Relaxed structures from a DFT study of gaseous ZnEt2(NHMe2); name: (dimethylamine)diethylzinc

They can include metastable forms and fragments. An ion may have rearranged or come apart. Learned potentials proposed many of the starting structures.

The cation of ZnEt2(NHMe2) (6 C, 17 H, 1 N and 1 Zn atoms, charge +1, doublet), relaxed in ωB97X-D3(BJ):
25
pbc="F F F"
Zn 0.592 0.251 -0.294
C 2.204 1.289 1.973
C 1.92 1.469 0.482
H 2.963 2.011 2.315
H 2.589 0.283 2.204
H 1.307 1.456 2.59
H 1.552 2.487 0.264
H 2.835 1.329 -0.118
C -1.618 0.647 1.723
C -0.705 -0.496 1.415
H -1.067 1.556 2.009
H -2.248 0.375 2.594
H -2.309 0.883 0.899
H 0.118 -0.696 2.112
H -1.133 -1.389 0.939
C -1.649 -0.351 -2.098
N -0.198 -0.625 -1.947
C 0.099 -2.081 -1.979
H -2.19 -0.786 -1.247
H -2.037 -0.797 -3.027
H -1.823 0.734 -2.121
H 0.276 -0.201 -2.743
H -0.292 -2.539 -2.9
H -0.375 -2.568 -1.116
H 1.186 -2.241 -1.931

The anion of ZnEt2(NHMe2) (6 C, 17 H, 1 N and 1 Zn atoms, charge -1, doublet), relaxed in ωB97X-D3(BJ):
25
pbc="F F F"
Zn -0.47 -0.345 -1.615
C 2.435 0.504 -2.124
C 1.058 0.994 -1.66
H 2.831 -0.284 -1.459
H 3.2 1.307 -2.167
H 2.376 0.05 -3.128
H 1.149 1.488 -0.67
H 0.703 1.794 -2.342
C -2.684 1.03 -0.092
C -2.338 -0.281 -0.817
H -2.554 1.905 -0.754
H -3.726 1.071 0.288
H -2.029 1.209 0.781
H -2.492 -1.145 -0.144
H -3.044 -0.44 -1.654
C 1.721 -0.685 1.469
N 0.4 -0.184 1.821
C -0.516 -1.254 2.187
H 2.358 0.147 1.133
H 2.191 -1.139 2.359
H 1.704 -1.446 0.663
H 0.022 0.318 1.025
H -0.182 -1.716 3.133
H -0.589 -2.054 1.422
H -1.525 -0.844 2.346

The neutral form of ZnEt(NHMe2) (4 C, 12 H, 1 N and 1 Zn atoms, doublet), relaxed in ωB97X-D3(BJ):
18
pbc="F F F"
Zn 0.206 -0.77 1.612
C 2.64 0.16 0.144
C 1.628 -0.993 0.183
H 2.157 1.133 -0.056
H 3.17 0.267 1.106
H 3.414 0.025 -0.634
H 2.153 -1.947 0.36
H 1.134 -1.099 -0.802
C -2.149 -0.783 -0.375
N -1.531 0.212 0.504
C -1.041 1.387 -0.222
H -1.387 -1.169 -1.069
H -2.523 -1.625 0.227
H -2.984 -0.366 -0.967
H -2.196 0.499 1.214
H -0.603 2.104 0.489
H -1.838 1.893 -0.797
H -0.251 1.071 -0.918

The cation of ZnEt(NHMe2) (4 C, 12 H, 1 N and 1 Zn atoms, charge +1, singlet), relaxed in ωB97X-D3(BJ):
18
pbc="F F F"
Zn 0.3 -0.474 0.373
C 3.173 -0.065 0.021
C 2.115 -1.127 0.352
H 3.025 0.373 -0.978
H 3.18 0.758 0.752
H 4.178 -0.515 0.032
H 2.295 -1.575 1.343
H 2.142 -1.957 -0.373
C -2.442 -0.672 -0.476
N -1.566 0.199 0.362
C -1.616 1.623 -0.079
H -2.07 -0.671 -1.51
H -2.429 -1.699 -0.085
H -3.475 -0.294 -0.469
H -1.926 0.163 1.315
H -1.011 2.244 0.596
H -2.654 1.989 -0.075
H -1.218 1.7 -1.101

The anion of ZnEt(NHMe2) (4 C, 12 H, 1 N and 1 Zn atoms, charge -1, singlet), relaxed in ωB97X-D3(BJ):
18
pbc="F F F"
Zn -0.043 -0.347 2.178
C 2.574 1.133 1.701
C 1.459 0.562 0.816
H 2.178 1.883 2.414
H 3.037 0.343 2.325
H 3.406 1.629 1.156
H 1.887 -0.179 0.107
H 1.019 1.373 0.197
C -1.421 -1.843 -1.179
N -0.901 -0.498 -1.371
C -1.901 0.521 -1.09
H -2.193 -2.055 -1.941
H -0.61 -2.577 -1.309
H -1.869 -2.005 -0.177
H -0.116 -0.352 -0.743
H -1.442 1.52 -1.167
H -2.352 0.429 -0.081
H -2.713 0.462 -1.837
